Relaxed surfaces of Sc5As2Se (Pnma)

Miller indices refer to the conventional cell with roughly a = 10.7 Å, b = 8.2 Å, c = 7.2 Å. A slab's termination, or an adsorbate's site, needn't be the most stable one. Unless it was free, the lattice is the bulk crystal's, which may come from another functional.

A (011) slab (16 As, 40 Sc and 8 Se atoms), relaxed in RPBE:
64
Lattice="10.8541 0 0 0 11.0021 0 0 0 25.007" pbc="T T F"
As 3.525 3.959 7.565
As 1.902 9.46 7.565
Sc 2.325 1.23 7.799
Se 10.607 1.948 7.755
Sc 3.102 6.731 7.799
Se 5.674 7.449 7.755
Sc 5.383 2.055 8.177
Sc 0.044 7.556 8.177
Sc 0.805 4.395 8.328
Sc 4.622 9.896 8.328
Sc 6.077 4.991 8.936
Sc 10.204 10.493 8.936
Sc 8.654 2.88 9.344
Sc 7.627 8.381 9.344
As 7.247 0.252 9.362
As 9.034 5.753 9.362
As 3.582 1.058 10.195
As 1.845 6.56 10.195
Sc 3.136 3.908 10.351
Sc 2.291 9.409 10.351
Sc 0.719 1.916 10.518
Sc 4.708 7.418 10.518
Sc 6.158 2.462 11.111
Sc 10.123 7.963 11.111
Sc 0.02 4.742 11.288
Sc 5.407 10.243 11.288
Se 5.222 5 11.597
Se 0.205 10.501 11.597
Sc 7.808 5.401 11.908
Sc 8.474 10.902 11.908
As 8.988 2.791 12.077
As 7.293 8.292 12.077
As 1.866 3.356 12.93
As 3.561 8.857 12.93
Sc 3.047 0.746 13.099
Sc 2.381 6.247 13.099
Se 5.632 1.147 13.41
Se 10.649 6.648 13.41
Sc 10.834 1.405 13.719
Sc 5.447 6.906 13.719
Sc 4.696 3.684 13.896
Sc 0.731 9.185 13.896
Sc 10.135 4.23 14.489
Sc 6.146 9.731 14.489
Sc 7.718 2.238 14.656
Sc 8.563 7.739 14.656
As 7.272 5.088 14.812
As 9.01 10.589 14.812
As 1.82 0.394 15.645
As 3.607 5.895 15.645
Sc 2.2 3.267 15.663
Sc 3.227 8.768 15.663
Sc 4.777 1.155 16.071
Sc 0.65 6.656 16.071
Sc 10.049 1.752 16.679
Sc 6.233 7.253 16.679
Sc 5.471 4.092 16.83
Sc 10.81 9.593 16.83
Sc 8.529 4.917 17.208
Sc 7.752 10.418 17.208
Se 0.247 4.198 17.252
Se 5.18 9.699 17.252
As 7.329 2.188 17.442
As 8.952 7.689 17.442

A (011) slab with H added as an adsorbate (16 As, 1 H, 40 Sc and 8 Se atoms), relaxed in RPBE with the first 42 atoms held:
65
Lattice="10.8541 0 0 0 11.0021 0 0 0 25.007" pbc="T T F"
As 3.525 3.959 6.315
As 1.902 9.46 6.315
Sc 2.325 1.23 6.549
Se 10.607 1.948 6.505
Sc 3.102 6.731 6.549
Se 5.674 7.449 6.505
Sc 5.383 2.055 6.927
Sc 0.044 7.556 6.927
Sc 0.805 4.395 7.078
Sc 4.622 9.896 7.078
Sc 6.077 4.991 7.686
Sc 10.204 10.493 7.686
As 7.247 0.252 8.112
Sc 8.654 2.88 8.094
As 9.034 5.753 8.112
Sc 7.627 8.381 8.094
As 3.582 1.058 8.945
As 1.845 6.56 8.945
Sc 3.136 3.908 9.101
Sc 2.291 9.409 9.101
Sc 0.719 1.916 9.268
Sc 4.708 7.418 9.268
Sc 6.158 2.462 9.861
Sc 10.123 7.963 9.861
Sc 0.02 4.742 10.038
Sc 5.407 10.243 10.038
Se 5.222 5 10.347
Se 0.205 10.501 10.347
Sc 7.808 5.401 10.658
Sc 8.474 10.902 10.658
As 8.988 2.791 10.827
As 7.293 8.292 10.827
As 1.866 3.356 11.68
As 3.561 8.857 11.68
Sc 3.047 0.746 11.849
Sc 2.381 6.247 11.849
Se 5.632 1.147 12.16
Se 10.649 6.648 12.16
Sc 10.834 1.405 12.469
Sc 5.447 6.906 12.469
Sc 4.696 3.684 12.646
Sc 0.731 9.185 12.646
Sc 10.135 4.235 13.246
Sc 6.155 9.735 13.232
Sc 7.72 2.233 13.398
Sc 8.571 7.75 13.414
As 7.294 5.088 13.536
As 9.015 10.593 13.56
As 1.826 0.404 14.394
Sc 2.209 3.286 14.432
As 3.614 5.91 14.397
Sc 3.232 8.773 14.411
Sc 4.776 1.157 14.818
Sc 0.641 6.668 14.826
Sc 10.037 1.77 15.431
Sc 5.499 4.103 15.522
Sc 6.242 7.27 15.454
Sc 10.825 9.612 15.578
Se 0.231 4.212 16.004
Sc 8.5 4.941 15.965
Se 5.193 9.699 15.995
Sc 7.764 10.409 15.954
As 7.321 2.18 16.182
As 8.982 7.715 16.191
H 6.547 5.535 16.571

A (011) slab with OH added as an adsorbate (16 As, 1 H, 1 O, 40 Sc and 8 Se atoms), relaxed in RPBE with the first 42 atoms held:
66
Lattice="10.8541 0 0 0 11.0021 0 0 0 25.007" pbc="T T F"
As 3.525 3.959 6.315
As 1.902 9.46 6.315
Sc 2.325 1.23 6.549
Se 10.607 1.948 6.505
Sc 3.102 6.731 6.549
Se 5.674 7.449 6.505
Sc 5.383 2.055 6.927
Sc 0.044 7.556 6.927
Sc 0.805 4.395 7.078
Sc 4.622 9.896 7.078
Sc 6.077 4.991 7.686
Sc 10.204 10.493 7.686
As 7.247 0.252 8.112
Sc 8.654 2.88 8.094
As 9.034 5.753 8.112
Sc 7.627 8.381 8.094
As 3.582 1.058 8.945
As 1.845 6.56 8.945
Sc 3.136 3.908 9.101
Sc 2.291 9.409 9.101
Sc 0.719 1.916 9.268
Sc 4.708 7.418 9.268
Sc 6.158 2.462 9.861
Sc 10.123 7.963 9.861
Sc 0.02 4.742 10.038
Sc 5.407 10.243 10.038
Se 5.222 5 10.347
Se 0.205 10.501 10.347
Sc 7.808 5.401 10.658
Sc 8.474 10.902 10.658
As 8.988 2.791 10.827
As 7.293 8.292 10.827
As 1.866 3.356 11.68
As 3.561 8.857 11.68
Sc 3.047 0.746 11.849
Sc 2.381 6.247 11.849
Se 5.632 1.147 12.16
Se 10.649 6.648 12.16
Sc 10.834 1.405 12.469
Sc 5.447 6.906 12.469
Sc 4.696 3.684 12.646
Sc 0.731 9.185 12.646
Sc 10.134 4.233 13.237
Sc 6.149 9.722 13.228
Sc 7.717 2.233 13.413
Sc 8.559 7.732 13.407
As 7.261 5.083 13.576
As 9 10.585 13.558
As 1.796 0.355 14.36
As 3.601 5.896 14.381
Sc 3.217 8.772 14.414
Sc 2.276 3.239 14.507
Sc 0.65 6.657 14.826
Sc 4.74 1.183 14.864
Sc 10.046 1.752 15.422
Sc 6.228 7.244 15.438
Sc 5.388 4.062 15.593
Sc 10.799 9.586 15.578
Se 0.225 4.202 15.984
Sc 8.501 4.905 15.978
Se 5.18 9.713 15.983
Sc 7.749 10.434 15.958
As 7.366 2.195 16.197
O 3.753 2.709 16.163
As 8.943 7.686 16.193
H 3.455 2.476 17.059

A (011) slab (16 As, 40 Sc and 8 Se atoms), relaxed in r2SCAN+rVV10:
64
Lattice="10.6808 0 0 0 10.8288 0 0 0 24.8511" pbc="T T F"
As 3.468 3.9 7.56
As 1.872 9.315 7.56
Sc 2.295 1.209 7.762
Se 10.444 1.92 7.761
Sc 3.046 6.623 7.762
Se 5.578 7.334 7.761
Sc 5.32 2.03 8.132
Sc 0.02 7.444 8.132
Sc 0.782 4.338 8.3
Sc 4.559 9.753 8.3
Sc 5.995 4.918 8.908
Sc 10.026 10.333 8.908
As 7.135 0.253 9.346
Sc 8.51 2.832 9.312
As 8.887 5.668 9.346
Sc 7.512 8.246 9.312
As 3.523 1.044 10.145
As 1.818 6.459 10.145
Sc 3.089 3.851 10.3
Sc 2.251 9.265 10.3
Sc 0.704 1.887 10.469
Sc 4.636 7.302 10.469
Sc 6.054 2.423 11.052
Sc 9.967 7.837 11.052
Sc 0.023 4.668 11.227
Sc 5.318 10.082 11.227
Se 5.136 4.923 11.533
Se 0.204 10.338 11.533
Sc 7.681 5.323 11.85
Sc 8.34 10.738 11.85
As 8.84 2.75 12.013
As 7.181 8.165 12.013
As 1.841 3.305 12.839
As 3.499 8.72 12.839
Sc 3 0.732 13.001
Sc 2.341 6.147 13.001
Se 5.545 1.132 13.318
Se 10.476 6.547 13.318
Sc 10.658 1.388 13.624
Sc 5.363 6.802 13.624
Sc 4.627 3.633 13.799
Sc 0.713 9.047 13.799
Sc 9.977 4.168 14.382
Sc 6.045 9.582 14.382
Sc 7.592 2.205 14.551
Sc 8.429 7.619 14.551
As 7.158 5.011 14.706
As 8.863 10.426 14.706
As 1.794 0.388 15.505
Sc 2.171 3.224 15.539
As 3.546 5.802 15.505
Sc 3.169 8.638 15.539
Sc 4.686 1.137 15.943
Sc 0.655 6.551 15.943
Sc 9.899 1.717 16.551
Sc 6.122 7.132 16.551
Sc 5.36 4.026 16.719
Sc 10.661 9.44 16.719
Se 0.237 4.135 17.09
Sc 8.386 4.846 17.089
Se 5.103 9.55 17.09
Sc 7.635 10.261 17.089
As 7.212 2.155 17.291
As 8.809 7.57 17.291

A (101) slab (16 As, 40 Sc and 8 Se atoms), relaxed in r2SCAN+rVV10 with the first 24 atoms held:
64
Lattice="8.0977 0 0 0 12.8751 0 0 0 26.0004" pbc="T T F"
Sc 6.073 0.086 10.983
Sc 2.024 6.567 11.012
Sc 6.073 6.309 11.302
Sc 2.024 12.789 11.331
As 4.112 8.238 11.79
As 8.035 8.238 11.79
Sc 6.073 3.114 11.873
Sc 2.024 3.201 12.012
As 4.112 1.264 12.586
As 8.035 1.264 12.586
Sc 4.487 11.016 12.58
Sc 7.659 11.016 12.58
Sc 0.438 5.819 13.414
Sc 3.61 5.819 13.414
Se 2.024 11.051 13.521
Se 6.073 4.934 13.736
Sc 6.073 8.273 13.772
Sc 2.024 8.435 13.8
Sc 6.073 0.426 14.477
Sc 2.024 0.588 14.505
Se 2.024 3.926 14.541
Se 6.073 10.684 14.757
Sc 4.487 3.042 14.863
Sc 7.659 3.042 14.863
Se 2.024 2.228 7.497
Se 6.073 8.794 7.575
Sc 0.393 9.896 7.583
Sc 3.656 9.896 7.583
Sc 6.073 12.093 7.904
Sc 2.024 12.445 7.966
Se 2.024 7.623 8.228
Se 6.073 1.733 8.438
Sc 2.024 4.633 8.579
Sc 6.073 4.328 8.829
Sc 4.51 7.087 9.025
Sc 7.636 7.087 9.025
Sc 0.391 1.896 9.629
Sc 3.658 1.896 9.629
As 0.043 11.6 9.728
As 4.006 11.6 9.728
Sc 6.073 9.624 10.261
Sc 2.024 9.665 10.285
As 0.09 4.616 10.502
As 3.959 4.616 10.502
As 0.056 7.621 15.653
As 3.993 7.621 15.653
Sc 0.44 10.722 15.662
Sc 3.609 10.722 15.662
Sc 6.073 5.705 16.244
Sc 2.024 5.75 16.392
As 0.032 0.631 16.514
As 4.017 0.631 16.514
Sc 6.073 8.897 17
Sc 2.024 2.581 17.142
Sc 2.024 8.808 17.318
Sc 6.073 2.398 17.391
As 4.099 4.283 17.59
As 8.048 4.283 17.59
Sc 6.073 11.879 17.718
Sc 2.024 11.98 17.905
Sc 4.189 6.884 18.433
Sc 7.958 6.884 18.433
As 4.087 10.14 18.41
As 8.06 10.14 18.41

A (121) slab (32 As, 80 Sc and 16 Se atoms), relaxed in r2SCAN+rVV10:
128
Lattice="12.8751 0 0 4.8457 14.4174 0 0 0 28.4624" pbc="T T F"
Sc 15.413 12.714 7.402
Sc 9.88 1.182 7.593
Sc 8.91 12.85 7.714
Sc 12.035 13.327 8.234
Sc 15.992 9.721 8.375
As 11.699 3.016 8.502
Sc 3.293 6.11 8.45
Sc 10.724 10.442 8.52
As 7.849 10.54 8.458
Se 2.222 0.418 8.651
Sc 1.701 3.111 8.731
Se 5.18 7.938 8.669
Se 10.908 7.851 8.667
As 13.496 11.058 8.775
As 4.45 3.811 8.86
Sc 12.439 0.498 9.234
Sc 8.294 7.857 9.184
Se 7.756 1.298 9.258
Sc 11.05 5.438 9.439
Sc 4.625 1.148 9.491
As 8.285 5.16 9.621
Sc 13.357 8.352 9.559
As 4.17 12.154 9.6
As 14.043 5.665 9.986
Sc 14.588 13.8 10.061
As 10.112 12.924 10.165
Sc 6.943 12.712 10.334
Sc 9.71 2.661 10.511
Sc 5.668 9.87 10.466
Sc 6.552 3.344 10.644
Sc 5.771 6.181 10.71
Sc 3.167 7.873 10.856
Sc 8.908 10.552 10.917
Sc 15.209 10.689 11.02
Sc 12.775 3.424 11.078
Sc 3.167 4.122 11.295
Sc 11.989 11.24 11.335
Sc 1.88 1.315 11.371
Sc 7.1 0.188 11.633
As 11.569 1.067 11.79
Sc 10.752 8.132 11.75
As 7.629 8.273 11.788
Se 11.073 5.412 12.13
As 4.643 1.832 12.156
As 13.502 8.877 12.247
Sc 8.435 5.591 12.364
Se 13.849 12.754 12.358
Sc 17.11 12.766 12.357
Sc 13.498 6.128 12.786
Se 3.859 6.189 12.799
Sc 9.279 13.409 12.756
As 8.216 2.771 12.925
As 4.24 10.005 12.881
Se 6.645 13.606 12.897
Sc 6.975 10.93 13.022
As 10.128 10.735 13.347
Sc 5.792 4.38 13.397
As 1.259 3.39 13.451
Sc 9.663 0.44 13.817
Sc 10.983 3.228 13.764
Sc 5.738 7.728 13.762
Sc 12.923 0.992 14.191
Sc 15.424 8.215 14.151
Sc 14.674 11.081 14.199
Sc 6.312 1.268 14.311
Sc 8.813 8.491 14.271
Sc 11.908 12.819 14.263
Sc 12.073 9.043 14.646
Sc 3.122 1.755 14.7
Sc 10.752 6.254 14.698
As 7.602 6.093 15.012
Sc 3.069 5.103 15.065
As 16.453 13.165 15.116
Sc 6.731 12.97 15.441
As 13.519 6.712 15.537
Se 7.061 10.294 15.566
As 9.466 13.895 15.582
Se 5.001 3.294 15.663
Sc 8.237 3.354 15.677
Sc 4.427 10.491 15.707
Sc 13.301 3.892 16.098
Sc 9.471 11.135 16.105
Se 12.732 11.146 16.104
As 8.233 0.605 16.216
Se 10.663 4.071 16.332
As 4.217 7.651 16.306
As 1.232 1.21 16.675
Sc 10.984 1.351 16.712
As 10.166 8.415 16.672
Sc 14.636 9.294 16.829
Sc 6.981 8.168 17.091
Sc 14.592 12.66 17.128
Sc 5.694 5.361 17.167
Sc 8.961 6.059 17.385
Sc 11.372 13.211 17.443
Sc 4.798 13.348 17.545
Sc 5.693 1.61 17.606
Sc 3.09 3.302 17.752
Sc 2.308 6.139 17.818
Sc 12.026 6.822 17.951
Sc 8.038 14.03 17.997
Sc 6.763 11.188 18.129
As 16.469 10.976 18.298
Sc 11.993 10.1 18.401
As 7.693 3.818 18.477
As 13.45 4.322 18.841
Sc 8.379 1.131 18.903
As 9.536 11.746 18.862
Sc 10.686 4.045 19.023
Sc 4.235 8.335 18.972
Se 13.98 8.185 19.204
Sc 9.297 8.985 19.228
Sc 0.566 1.626 19.278
As 4.41 5.672 19.603
Sc 7.16 6.372 19.731
As 13.085 12.842 19.687
Se 3.68 1.545 19.793
Se 10.827 1.631 19.796
Se 6.639 9.065 19.812
Sc 15.857 13.458 19.943
Sc 5.568 3.373 20.012
As 10.036 6.466 19.96
As 5.858 13.36 20.004
Sc 10.589 14.179 20.087
Sc 14.546 10.573 20.229
Sc 4.796 11.05 20.749
Sc 11.855 8.301 20.869
Sc 11.168 11.186 21.061

A (210) slab (24 As, 60 Sc and 12 Se atoms), relaxed in r2SCAN+rVV10:
96
Lattice="7.1896 0 0 0 19.4002 0 0 0 26.9699" pbc="T T F"
As 3.988 0.556 7.542
Se 3.142 7.724 7.539
As 6.796 10.256 7.542
Se 0.453 17.424 7.539
Sc 4.918 5.68 7.626
Sc 5.866 15.38 7.626
Sc 2.729 3.039 7.679
Sc 0.866 12.74 7.679
Sc 0.368 7.556 7.84
Sc 3.227 17.256 7.84
Sc 5.951 2.663 8.238
Sc 4.833 12.363 8.238
As 0.454 4.83 8.282
As 3.141 14.531 8.282
Sc 1.42 0.244 8.734
Sc 2.175 9.944 8.734
Sc 5.072 8.489 9.268
Sc 5.713 18.189 9.268
As 4.075 4.027 9.822
Sc 2.496 6.322 9.822
As 6.709 13.727 9.822
Sc 1.098 16.023 9.822
Sc 3.741 1.274 10.198
Sc 7.044 10.974 10.198
Se 6.507 1.099 10.303
Se 4.277 10.799 10.303
Sc 1.324 2.983 10.351
Sc 2.271 12.683 10.351
Sc 6.134 5.849 10.506
Sc 4.651 15.549 10.506
As 0.531 8.258 10.557
As 3.063 17.958 10.557
As 4.105 7.274 11.884
As 6.68 16.974 11.884
Sc 1.061 0.036 11.98
Sc 2.534 9.736 11.98
Sc 5.807 2.896 12.114
Sc 4.978 12.596 12.114
Se 0.594 4.722 12.232
Se 3.001 14.422 12.232
Sc 3.373 4.621 12.428
Sc 0.222 14.321 12.428
Sc 6.047 9.292 12.586
Sc 4.737 18.992 12.586
As 3.101 1.867 12.799
As 0.494 11.567 12.799
Sc 1.387 7.083 13.087
Sc 2.208 16.783 13.087
Sc 5.802 5.557 13.883
Sc 4.982 15.257 13.883
As 6.696 1.073 14.171
As 4.088 10.773 14.171
Sc 1.142 3.349 14.384
Sc 2.453 13.049 14.384
Sc 3.817 8.02 14.542
Sc 6.968 17.72 14.542
Se 6.596 7.918 14.738
Se 4.189 17.618 14.738
Sc 2.212 0.044 14.856
Sc 1.383 9.745 14.856
Sc 4.656 2.904 14.99
Sc 6.129 12.605 14.99
As 3.085 5.366 15.086
As 0.51 15.066 15.086
As 6.658 4.382 16.413
As 4.126 14.082 16.413
Sc 1.056 6.792 16.464
Sc 2.539 16.492 16.464
Sc 5.865 9.657 16.618
Sc 4.919 19.358 16.618
Se 2.912 1.841 16.667
Se 0.682 11.541 16.667
Sc 0.146 1.666 16.771
Sc 3.449 11.367 16.771
Sc 4.693 6.318 17.148
As 3.114 8.613 17.148
Sc 6.091 16.018 17.148
As 0.48 18.313 17.148
Sc 2.118 4.152 17.702
Sc 1.477 13.852 17.702
Sc 5.015 2.696 18.236
Sc 5.769 12.396 18.236
Sc 2.356 0.277 18.732
As 6.736 7.81 18.688
Sc 1.239 9.977 18.732
As 4.049 17.51 18.688
Sc 6.821 5.084 19.129
Sc 3.963 14.785 19.129
Sc 2.271 6.96 19.344
Sc 4.46 9.601 19.291
Sc 1.324 16.66 19.344
Sc 6.324 19.301 19.291
As 0.393 2.384 19.428
Se 4.048 4.917 19.431
As 3.202 12.084 19.428
Se 6.737 14.617 19.431

A (221) slab (32 As, 80 Sc and 16 Se atoms), relaxed in r2SCAN+rVV10:
128
Lattice="13.4034 0 0 4.8922 15.7607 0 0 0 26.4881" pbc="T T F"
Se 4.026 6.433 7.393
Se 11.22 8.712 7.527
Sc 13.389 13.756 7.543
As 10.815 12.916 7.722
As 8.216 5.005 7.824
As 4.563 1.214 8.268
Sc 3.983 3.897 8.307
As 7.07 9.023 8.261
Sc 12.709 10.81 8.311
Se 8.518 0.727 8.363
Sc 6.836 2.814 8.427
Sc 9.365 10.522 8.39
Sc 10.027 3.003 8.622
Sc 4.363 8.91 8.599
Sc 5.155 14.761 8.602
Sc 15.7 11.975 8.696
Sc 1.904 1.517 8.782
Sc 9.361 7.251 8.762
Sc 13.214 4.103 8.932
Sc 6 11.576 8.89
Sc 8.411 14.213 8.906
Sc 6.137 6.321 9.026
Sc 2.205 6.57 9.309
As 12.499 1.504 9.377
As 14.951 9.382 9.372
Sc 11.302 15.263 9.557
Sc 12.571 7.774 9.729
Sc 15.317 15.306 9.759
As 11.156 5.336 10.03
Se 2.102 3.947 10.127
As 13.635 13.092 10.186
Se 17.44 13.172 10.338
Sc 10.972 12.381 10.353
Sc 8.476 4.698 10.549
As 5.78 4.089 10.582
As 8.286 11.827 10.591
Sc 4.158 1.679 10.965
Sc 8.3 1.767 11.03
Sc 6.797 9.429 11.027
As 6.986 15.564 10.984
As 4.514 7.666 11.099
Sc 3.913 10.543 11.15
Se 8.437 7.353 11.362
Sc 10.195 9.459 11.439
Sc 11.108 2.878 11.504
Sc 13.384 10.696 11.545
Sc 13.736 5.53 11.574
Sc 17.704 15.602 11.688
Sc 15.25 8.054 11.844
Sc 0.887 2.402 11.858
Sc 6.112 12.948 11.933
Sc 9.351 14.205 11.935
Sc 3.573 5.081 11.998
Se 6.212 0.493 12.07
Sc 15.643 13.095 12.275
As 10.171 0.271 12.424
As 12.535 8.103 12.471
Sc 6.422 6.078 12.616
Sc 10.438 6.23 12.649
Sc 12.766 14.253 12.599
As 11.313 11.852 13.001
As 8.777 3.868 13.092
Se 15.498 10.5 13.084
Sc 6.083 3.146 13.158
Sc 8.594 11.339 13.33
Se 12.582 3.986 13.404
As 5.899 10.617 13.396
As 3.364 2.633 13.488
Sc 4.239 8.255 13.839
Sc 1.911 0.232 13.889
Sc 8.255 8.407 13.872
As 2.141 6.382 14.018
As 4.506 14.214 14.064
Sc 12.437 1.39 14.213
Se 8.464 13.992 14.418
Sc 11.104 9.404 14.49
Sc 5.326 0.28 14.553
Sc 8.565 1.537 14.555
Sc 12.83 6.431 14.644
Sc 13.79 12.083 14.631
Sc 15.268 14.644 14.8
Sc 1.293 3.789 14.944
Sc 14.344 8.955 14.914
Sc 4.481 5.026 15.049
Sc 16.972 11.607 14.984
Se 6.24 7.132 15.127
Sc 10.764 3.942 15.338
As 10.163 6.82 15.389
Sc 7.879 5.056 15.461
Sc 6.376 12.718 15.458
Sc 10.519 12.806 15.523
As 12.583 14.681 15.504
As 6.39 2.659 15.897
Sc 6.2 9.787 15.939
As 8.897 10.396 15.906
Sc 3.705 2.104 16.135
Se 10.64 1.313 16.15
As 1.042 1.393 16.302
Se 12.575 10.538 16.361
As 3.52 9.149 16.458
Sc 17.656 14.94 16.729
Sc 2.105 6.711 16.759
Sc 8.267 14.983 16.931
As 13.13 5.104 17.116
As 15.581 12.981 17.112
Sc 12.471 7.915 17.179
Sc 8.54 8.164 17.462
Sc 6.265 0.272 17.582
Sc 8.677 2.909 17.598
Sc 14.866 10.382 17.557
Sc 5.316 7.235 17.726
Sc 12.773 12.968 17.706
Sc 12.38 2.51 17.792
Sc 10.313 5.575 17.889
Sc 4.65 11.483 17.866
Sc 14.414 15.485 17.887
Sc 5.312 3.964 18.098
Sc 7.841 11.671 18.061
Se 6.159 13.758 18.125
Sc 1.967 3.675 18.177
As 7.607 5.462 18.227
Sc 10.694 10.588 18.181
As 10.114 13.271 18.22
As 6.461 9.481 18.664
As 3.862 1.569 18.767
Sc 1.288 0.729 18.945
Se 3.457 5.773 18.961
Se 10.651 8.052 19.095

A (111) slab (24 As, 60 Sc and 12 Se atoms), relaxed in r2SCAN+rVV10 with the first 36 atoms held:
96
Lattice="10.8288 0 0 4.7734 11.9576 0 0 0 29.1182" pbc="T T F"
Se 11.293 1.778 11.873
As 9.822 5.395 12.028
Sc 7.003 4.974 12.064
Sc 6.015 8.187 12.252
Sc 3.532 6.188 12.899
As 10.554 8.98 13.123
Sc 13.373 9.401 13.088
Se 4.309 0.639 13.278
Sc 7.958 10.228 13.504
Sc 9.443 0.646 13.636
As 7.53 2.678 13.764
Sc 11.574 6.495 13.893
As 5.139 10.45 13.863
Sc 11.429 11.622 13.981
Sc 1.801 1.282 14.091
Sc 4.661 3.095 14.071
Se 5.879 6.204 14.1
Sc 8.387 7.24 14.133
Sc 10.075 3.654 14.353
As 2.115 4.149 14.504
As 13.487 7.809 15.449
Sc 5.527 8.304 15.601
Sc 7.215 4.718 15.82
Se 9.723 5.754 15.853
Sc 10.941 8.863 15.882
Sc 13.801 10.675 15.863
Sc 4.173 0.336 15.972
As 10.463 1.507 16.09
Sc 4.028 5.462 16.061
As 8.072 9.279 16.189
Sc 6.16 11.312 16.318
Sc 7.644 1.73 16.45
Se 11.293 11.319 16.675
As 5.049 2.978 16.83
Sc 2.23 2.556 16.866
Sc 12.07 5.769 17.054
Sc 10.503 10.816 7.575
Se 8.938 3.152 8.296
Sc 8.286 8.761 8.356
As 15.232 11.443 8.435
Sc 7.286 11.639 8.356
Sc 3.372 3.116 8.768
Sc 7.983 0.751 8.914
As 12.35 5.002 9.037
As 5.135 1.017 9.072
Sc 11.311 2.168 9.148
Se 10.783 8.522 9.079
Sc 5.469 9.027 9.078
Sc 6.51 3.779 9.231
Sc 9.673 5.442 9.328
Sc 13.18 9.823 9.325
As 6.949 6.586 9.598
Sc 4.134 5.956 9.669
As 7.446 10.195 10.684
Sc 10.276 10.688 10.715
Sc 12.028 7.123 10.967
Se 3.673 8.184 11.001
Sc 2.983 1.148 11.053
Sc 8.94 2.808 11.139
Sc 4.908 11.263 11.147
As 4.4 3.891 11.341
Sc 8.855 7.866 11.286
As 12.818 11.67 11.443
Sc 6.172 1.78 11.527
Sc 12.419 4.138 11.666
Sc 9.588 3.786 17.741
As 5.802 6.534 17.905
Sc 8.627 6.994 17.906
Se 4.361 10.137 18.048
Sc 3.197 7.806 18.272
Sc 9.428 10.199 18.406
As 2.773 0.309 18.525
As 11.225 8.086 18.602
Sc 10.69 0.655 18.835
Sc 6.795 4.008 18.842
Sc 6.686 9.152 18.828
Sc 12.647 10.758 18.861
Se 11.934 3.799 18.957
Sc 3.616 4.838 18.985
As 8.171 1.679 19.216
Sc 5.269 1.25 19.267
As 8.703 5.429 20.245
Sc 11.457 6.013 20.272
Sc 2.404 2.21 20.612
Sc 5.954 6.538 20.625
Sc 9.131 8.223 20.709
Sc 9.937 3.026 20.792
Se 4.9 3.407 20.806
Sc 4.314 9.77 20.786
As 3.277 6.949 20.905
As 10.53 10.97 20.856
Sc 7.731 11.209 21.001
Sc 12.267 8.851 21.179
Sc 8.461 0.159 21.433
As 0.348 0.643 21.548
Se 6.704 8.837 21.66

A (212) slab (32 As, 80 Sc and 16 Se atoms), relaxed in r2SCAN+rVV10:
128
Lattice="12.8751 0 0 -4.0147 17.2587 0 0 0 26.2994" pbc="T T F"
Se 1.978 8.445 7.628
Se 9.04 8.37 7.716
As -1.247 14.735 7.742
Sc -3.228 16.791 7.689
Sc 1.791 14.544 7.75
Sc -0.602 8.383 8.136
Sc 0.067 17.125 8.07
As 12.169 1.798 8.218
As 4.485 15.014 8.417
Sc 6.358 16.949 8.395
Sc 9.997 6.076 8.542
Sc 7.263 10.298 8.454
Sc 4.304 8.674 8.875
Sc 9.762 12.993 8.914
Sc 2.183 1.963 9.049
As 5.173 2.11 8.997
Se 2.216 4.64 8.987
Sc 1.806 10.775 9.04
As -1.159 10.877 9.103
Sc 2.97 17.214 9.066
Sc 6.48 13.325 9.242
Sc -0.375 4.529 9.438
Sc 10.018 2.932 9.501
Sc 7.183 7.335 9.549
As 8.269 15.394 9.563
Se 7.857 4.749 9.717
As 4.598 11.213 9.721
Sc -0.082 13.269 9.798
Sc 4.627 4.6 9.973
Sc -1.803 16.113 10.198
Sc 1.857 6.994 10.26
Sc 9.673 9.12 10.281
As -1.179 7.071 10.437
Sc 3.102 13.549 10.383
As 1.169 15.723 10.351
Se 8.965 0.761 10.606
Sc 12.296 0.652 10.723
As 8.247 11.594 10.854
As 4.666 7.251 11.12
Sc 0.047 9.429 11.086
Sc 5.755 15.542 11.132
Sc 7.059 2.615 11.159
Sc 6.364 9.567 11.196
Sc 4.431 0.982 11.422
Se 1.814 1.138 11.624
Sc 1.888 3.773 11.63
Sc 9.736 5.462 11.635
As 11.621 3.378 11.822
Sc 3.144 9.746 11.832
Sc -1.905 11.465 11.844
As 1.284 11.827 11.801
Se -1.807 14.077 11.854
Sc 8.427 14.189 12.093
Sc 5.786 12.574 12.186
Sc 6.568 5.608 12.299
As 8.228 7.836 12.3
Sc 3.075 16.929 12.305
As 4.615 3.647 12.584
Sc -0.053 5.81 12.594
Sc 0.604 14.437 12.818
Se 3.834 14.433 12.773
Sc -1.899 8.501 13.001
Sc 9.671 1.555 13.06
As 7.57 16.693 13.145
Sc 3.204 6.044 13.239
As 1.29 8.165 13.155
Sc -2.116 16.356 13.299
Se 5.026 10.425 13.526
Sc 8.256 10.42 13.481
Sc 0.053 1.789 13.705
As 8.26 3.951 13.715
Sc 6.307 1.991 14
Sc 5.786 7.929 13.994
As 0.632 17.021 14
Sc 3.074 12.283 14.114
Sc 0.434 10.668 14.207
Se -2.207 10.781 14.445
As 1.254 4.221 14.478
As 7.576 13.031 14.499
Sc -2.11 13.393 14.456
Sc 5.716 15.112 14.467
Sc 3.139 2.137 14.664
Sc 10.988 3.826 14.669
Se 11.061 6.461 14.676
Sc 8.445 6.617 14.878
Sc 5.817 4.983 15.14
Sc 2.497 15.291 15.103
As 8.209 0.348 15.179
Sc 3.105 9.315 15.168
Sc 8.814 15.428 15.213
As 0.614 13.263 15.445
Sc 0.58 6.947 15.577
Se 3.91 6.837 15.694
As 1.179 0.527 15.863
As 7.691 9.134 15.948
Sc 5.758 11.308 15.916
Sc 11.018 0.605 16.04
Sc -0.813 15.738 16.019
Sc 10.663 8.744 16.101
Sc 8.248 2.999 16.326
Sc 8.943 11.589 16.501
Se 5.018 2.85 16.582
As 4.262 13.645 16.578
As 0.591 9.464 16.737
Sc 5.692 0.264 16.751
Sc 2.857 4.667 16.798
Sc 0.375 3.07 16.861
Sc 2.381 11.533 17.058
Sc 10.692 5.636 17.25
Sc 5.89 7.643 17.234
As -2.856 13.981 17.196
Se 10.659 2.959 17.312
As 7.702 5.489 17.302
Sc 7.054 14.082 17.259
Sc -0.901 11.865 17.385
Sc 4.556 16.184 17.425
Sc 2.878 1.523 17.757
Sc 1.597 14.559 17.846
Sc 2.503 7.908 17.905
As 4.376 9.844 17.883
As 0.706 5.801 18.082
Sc 8.793 7.733 18.23
Sc -3.413 16.474 18.164
Sc 7.069 10.313 18.549
Sc -0.787 8.066 18.61
As 10.107 10.123 18.557
Se -0.179 16.487 18.583
Se 6.883 16.412 18.672
